Relaxed structures: Pm-3m SrTiO3(110) on Fd-3m La2Zr2O7(110)

4 cells of SrTiO3(110) on 1 of La2Zr2O7(110), with [001] along [1-10]; the film is strained by −2.3% and −2.3% in the plane and +1.6% along its normal. The learned potential PET-MAD placed the film on the substrate, for up to three pairs of terminations. DFT then relaxed up to 6 Å on each side of the interface, with the rest of the substrate held and the rest of the film rigid, and the same atoms of each slab alone.

The interface (20 La, 154 O, 28 Sr, 28 Ti and 20 Zr atoms), relaxed in r2SCAN+rVV10:
250
Lattice="7.6252 0 0 0 10.7837 0 0 0 53.76" pbc="T T F"
O 1.7 8.136 7.165
O 5.925 8.134 7.171
La 3.809 9.623 7.394
Zr 0 9.255 7.491
O 1.493 0.008 7.718
O 6.132 0.007 7.717
O 3.814 0.68 9.039
O 3.813 5.228 9.249
La 1.927 6.744 9.171
La 5.697 6.744 9.166
O 3.81 8.34 9.205
Zr 1.81 1.202 9.334
Zr 5.815 1.199 9.333
O 0 2.134 9.259
O 0 5.549 9.318
O 0.003 8.571 9.324
O 2.254 2.711 10.71
O 5.368 2.712 10.706
O 1.597 10.747 10.857
O 6.027 10.748 10.858
Zr 3.811 4.118 11.017
La 7.624 4.053 11.011
La 3.812 9.314 11.246
Zr 0 9.361 11.237
O 2.242 5.39 11.521
O 5.381 5.387 11.526
O 1.597 8.108 11.499
O 6.028 8.105 11.494
O 3.813 0 13.056
La 1.906 1.348 13.056
La 5.719 1.348 13.056
O 0 2.696 13.056
O 3.813 3.158 13.056
O 0 5.854 13.056
Zr 1.906 6.74 13.056
Zr 5.719 6.74 13.056
O 3.813 7.626 13.056
O 0 10.322 13.056
O 2.233 5.392 14.636
O 5.392 5.392 14.636
O 1.579 8.088 14.636
O 6.046 8.088 14.636
La 0 4.044 14.962
Zr 3.813 4.044 14.962
Zr 0 9.436 14.962
La 3.813 9.436 14.962
O 1.579 0 15.289
O 6.046 0 15.289
O 2.233 2.696 15.289
O 5.392 2.696 15.289
O 3.813 0.462 16.869
Zr 1.906 1.348 16.869
Zr 5.719 1.348 16.869
O 0 2.234 16.869
O 3.813 4.93 16.869
O 0 5.392 16.869
La 1.906 6.74 16.869
La 5.719 6.74 16.869
O 3.813 8.088 16.869
O 0 8.55 16.869
O 1.579 0 18.448
O 6.046 0 18.448
O 2.233 2.696 18.448
O 5.392 2.696 18.448
La 0 4.044 18.775
Zr 3.813 4.044 18.775
Zr 0 9.436 18.775
La 3.813 9.436 18.775
O 2.233 5.392 19.102
O 5.392 5.392 19.102
O 1.579 8.088 19.102
O 6.046 8.088 19.102
O 3.813 0 20.681
La 1.906 1.348 20.681
La 5.719 1.348 20.681
O 0 2.696 20.681
O 3.813 3.158 20.681
O 0 5.854 20.681
Zr 1.906 6.74 20.681
Zr 5.719 6.74 20.681
O 3.813 7.626 20.681
O 0 10.322 20.681
O 1.536 8.203 22.151
O 6.087 8.2 22.156
O 2.264 5.468 22.292
O 5.364 5.469 22.296
La 3.812 9.188 22.504
La 0.002 4.168 22.605
Zr -0.001 9.428 22.554
O 1.674 0.088 22.749
O 5.949 0.087 22.747
Zr 3.813 4.129 22.656
O 2.159 2.785 22.892
O 5.467 2.784 22.892
Zr 1.831 1.342 24.294
Zr 5.794 1.341 24.294
O 3.813 4.944 24.561
O 0.002 5.309 24.556
O 3.812 8.055 24.619
O 0 2.115 24.672
O 0.003 8.086 24.671
O 3.813 1.177 24.917
La 1.958 6.403 24.946
La 5.669 6.407 24.933
O 1.499 10.375 25.283
O 6.13 10.373 25.279
Zr 0.002 9.362 26.151
La 3.812 9.852 26.18
O 1.752 8.359 27.166
O 5.876 8.361 27.167
O 1.955 5.541 27.38
O 5.672 5.542 27.377
O 2.113 0.356 27.717
O 5.516 0.357 27.715
O 0 3.889 28.464
O 3.814 3.907 28.609
Sr 0.001 6.885 28.6
O 0.001 9.68 28.561
Ti 1.896 4.295 28.674
Ti 5.73 4.297 28.67
Sr 3.813 6.854 28.652
O 3.814 9.318 28.737
Ti 1.909 9.617 28.705
Ti 5.718 9.617 28.703
Sr 0.001 1.422 28.835
Sr 3.814 1.472 29.008
O 1.852 2.692 30.061
O 5.776 2.694 30.065
O 1.857 5.397 30.103
O 5.769 5.4 30.1
O 1.762 8.097 30.076
O 5.866 8.098 30.077
O 1.917 10.738 30.32
O 5.71 10.74 30.319
O 3.813 6.825 31.368
Ti 1.895 1.451 31.537
Ti 5.731 1.452 31.536
Ti 1.892 6.88 31.512
Ti 5.732 6.88 31.511
O 0.001 1.404 31.579
O 3.813 1.471 31.568
Sr -0.001 4.125 31.553
Sr 3.814 4.147 31.561
O 0.001 6.738 31.606
Sr 0 9.535 31.559
Sr 3.814 9.541 31.568
O 1.893 2.814 32.916
O 5.734 2.812 32.918
O 1.965 5.491 32.923
O 5.663 5.489 32.921
O 1.931 8.185 32.89
O 5.696 8.183 32.891
O 1.92 0.122 33.006
O 5.708 0.121 33.005
Sr 0.001 1.448 34.331
Sr 3.813 1.448 34.331
O 0.001 4.144 34.331
Ti 1.907 4.144 34.331
O 3.813 4.144 34.331
Ti 5.72 4.144 34.331
Sr 0.001 6.84 34.331
Sr 3.813 6.84 34.331
O 0.001 9.536 34.331
Ti 1.907 9.536 34.331
O 3.813 9.536 34.331
Ti 5.72 9.536 34.331
O 1.907 0.1 35.732
O 5.72 0.1 35.732
O 1.907 2.796 35.732
O 5.72 2.796 35.732
O 1.907 5.492 35.732
O 5.72 5.492 35.732
O 1.907 8.188 35.732
O 5.72 8.188 35.732
O 0.001 1.448 37.133
Ti 1.907 1.448 37.133
O 3.813 1.448 37.133
Ti 5.72 1.448 37.133
Sr 0.001 4.144 37.133
Sr 3.813 4.144 37.133
O 0.001 6.84 37.133
Ti 1.907 6.84 37.133
O 3.813 6.84 37.133
Ti 5.72 6.84 37.133
Sr 0.001 9.536 37.133
Sr 3.813 9.536 37.133
O 1.907 0.1 38.534
O 5.72 0.1 38.534
O 1.907 2.796 38.534
O 5.72 2.796 38.534
O 1.907 5.492 38.534
O 5.72 5.492 38.534
O 1.907 8.188 38.534
O 5.72 8.188 38.534
Sr 0.001 1.448 39.935
Sr 3.813 1.448 39.935
O 0.001 4.144 39.935
Ti 1.907 4.144 39.935
O 3.813 4.144 39.935
Ti 5.72 4.144 39.935
Sr 0.001 6.84 39.935
Sr 3.813 6.84 39.935
O 0.001 9.536 39.935
Ti 1.907 9.536 39.935
O 3.813 9.536 39.935
Ti 5.72 9.536 39.935
O 1.907 0.1 41.335
O 5.72 0.1 41.335
O 1.907 2.796 41.335
O 5.72 2.796 41.335
O 1.907 5.492 41.335
O 5.72 5.492 41.335
O 1.907 8.188 41.335
O 5.72 8.188 41.335
O 0.001 1.429 42.742
O 3.814 1.429 42.742
Ti 1.907 1.511 42.748
Ti 5.719 1.511 42.748
Sr 0.002 4.17 42.697
Sr 3.814 4.17 42.697
O 0.001 6.82 42.742
O 3.814 6.82 42.742
Ti 1.907 6.903 42.748
Ti 5.719 6.903 42.748
Sr 0.002 9.562 42.697
Sr 3.814 9.562 42.697
O 1.909 5.354 44.034
O 5.722 5.354 44.034
O 1.909 10.746 44.034
O 5.722 10.746 44.034
O 1.907 2.691 44.21
O 5.72 2.691 44.21
O 1.907 8.083 44.21
O 5.72 8.083 44.21
Sr 0.001 1.53 45.483
Sr 3.813 1.53 45.483
Sr 0.001 6.922 45.483
Sr 3.813 6.922 45.483
Ti 1.908 4.416 45.595
Ti 5.72 4.416 45.595
Ti 1.908 9.808 45.595
Ti 5.72 9.808 45.595
O 0.003 3.974 45.776
O 3.815 3.974 45.776
O 0.003 9.366 45.776
O 3.815 9.366 45.776
O 1.907 0.441 46.613
O 5.72 0.441 46.613
O 1.907 5.833 46.613
O 5.72 5.833 46.613

The strained slab of Pm-3m SrTiO3(110) alone (84 O, 28 Sr and 28 Ti atoms), relaxed in r2SCAN+rVV10:
140
Lattice="7.6252 0 0 0 10.7837 0 0 0 32" pbc="T T F"
O 1.907 0.393 6.534
O 5.721 0.393 6.534
O 1.907 5.785 6.534
O 5.72 5.785 6.534
O 0.001 3.934 7.373
O 3.814 3.933 7.371
O 0.001 9.324 7.371
O 3.814 9.327 7.373
Ti 1.908 4.368 7.548
Ti 5.72 4.368 7.548
Ti 1.907 9.76 7.548
Ti 5.721 9.76 7.548
Sr 0.001 1.485 7.64
Sr 3.814 1.485 7.638
Sr 0.001 6.876 7.639
Sr 3.814 6.877 7.638
O 1.908 2.647 8.903
O 5.719 2.648 8.903
O 1.908 8.039 8.903
O 5.72 8.04 8.903
O 1.907 5.309 9.115
O 5.72 5.309 9.115
O 1.905 10.701 9.115
O 5.722 10.701 9.115
O 0.001 1.393 10.382
O 3.813 1.391 10.381
Ti 1.907 1.48 10.377
Ti 5.719 1.48 10.377
Sr 0 4.136 10.431
Sr 3.813 4.136 10.43
O 0.001 6.784 10.381
O 3.813 6.784 10.382
Ti 1.907 6.872 10.377
Ti 5.719 6.872 10.377
Sr 0 9.528 10.431
Sr 3.813 9.528 10.429
O 1.907 0.101 11.832
O 5.72 0.101 11.832
O 1.908 2.795 11.755
O 5.719 2.795 11.756
O 1.907 5.493 11.832
O 5.72 5.492 11.832
O 1.907 8.187 11.755
O 5.719 8.187 11.756
Sr 0 1.443 13.191
Sr 3.813 1.443 13.191
O 0 4.139 13.191
Ti 1.907 4.139 13.191
O 3.813 4.139 13.191
Ti 5.719 4.139 13.191
Sr 0 6.835 13.191
Sr 3.813 6.835 13.191
O 0 9.531 13.191
Ti 1.907 9.531 13.191
O 3.813 9.531 13.191
Ti 5.719 9.531 13.191
O 1.907 0.095 14.592
O 5.719 0.095 14.592
O 1.907 2.791 14.592
O 5.719 2.791 14.592
O 1.907 5.487 14.592
O 5.719 5.487 14.592
O 1.907 8.183 14.592
O 5.719 8.183 14.592
O 0 1.443 15.993
Ti 1.907 1.443 15.993
O 3.813 1.443 15.993
Ti 5.719 1.443 15.993
Sr 0 4.139 15.993
Sr 3.813 4.139 15.993
O 0 6.835 15.993
Ti 1.907 6.835 15.993
O 3.813 6.835 15.993
Ti 5.719 6.835 15.993
Sr 0 9.531 15.993
Sr 3.813 9.531 15.993
O 1.907 0.095 17.394
O 5.719 0.095 17.394
O 1.907 2.791 17.394
O 5.719 2.791 17.394
O 1.907 5.487 17.394
O 5.719 5.487 17.394
O 1.907 8.183 17.394
O 5.719 8.183 17.394
Sr 0 1.443 18.795
Sr 3.813 1.443 18.795
O 0 4.139 18.795
Ti 1.907 4.139 18.795
O 3.813 4.139 18.795
Ti 5.719 4.139 18.795
Sr 0 6.835 18.795
Sr 3.813 6.835 18.795
O 0 9.531 18.795
Ti 1.907 9.531 18.795
O 3.813 9.531 18.795
Ti 5.719 9.531 18.795
O 1.907 0.095 20.196
O 5.719 0.095 20.196
O 1.907 2.791 20.196
O 5.719 2.791 20.196
O 1.907 5.487 20.196
O 5.719 5.487 20.196
O 1.907 8.183 20.196
O 5.719 8.183 20.196
O 0.001 1.423 21.602
O 3.813 1.423 21.602
Ti 1.906 1.506 21.609
Ti 5.719 1.506 21.609
Sr 0.001 4.165 21.558
Sr 3.814 4.165 21.558
O 0.001 6.815 21.602
O 3.813 6.815 21.602
Ti 1.906 6.897 21.609
Ti 5.719 6.897 21.609
Sr 0.001 9.556 21.558
Sr 3.814 9.556 21.558
O 1.909 5.349 22.894
O 5.721 5.349 22.894
O 1.909 10.741 22.894
O 5.721 10.741 22.894
O 1.907 2.686 23.071
O 5.719 2.686 23.071
O 1.907 8.078 23.071
O 5.719 8.078 23.071
Sr 0 1.524 24.343
Sr 3.813 1.524 24.343
Sr 0 6.916 24.343
Sr 3.813 6.916 24.343
Ti 1.907 4.411 24.455
Ti 5.72 4.411 24.455
Ti 1.907 9.803 24.455
Ti 5.72 9.803 24.455
O 0.002 3.968 24.636
O 3.815 3.968 24.636
O 0.002 9.36 24.636
O 3.815 9.36 24.636
O 1.907 0.436 25.474
O 5.719 0.436 25.474
O 1.907 5.827 25.474
O 5.719 5.827 25.474
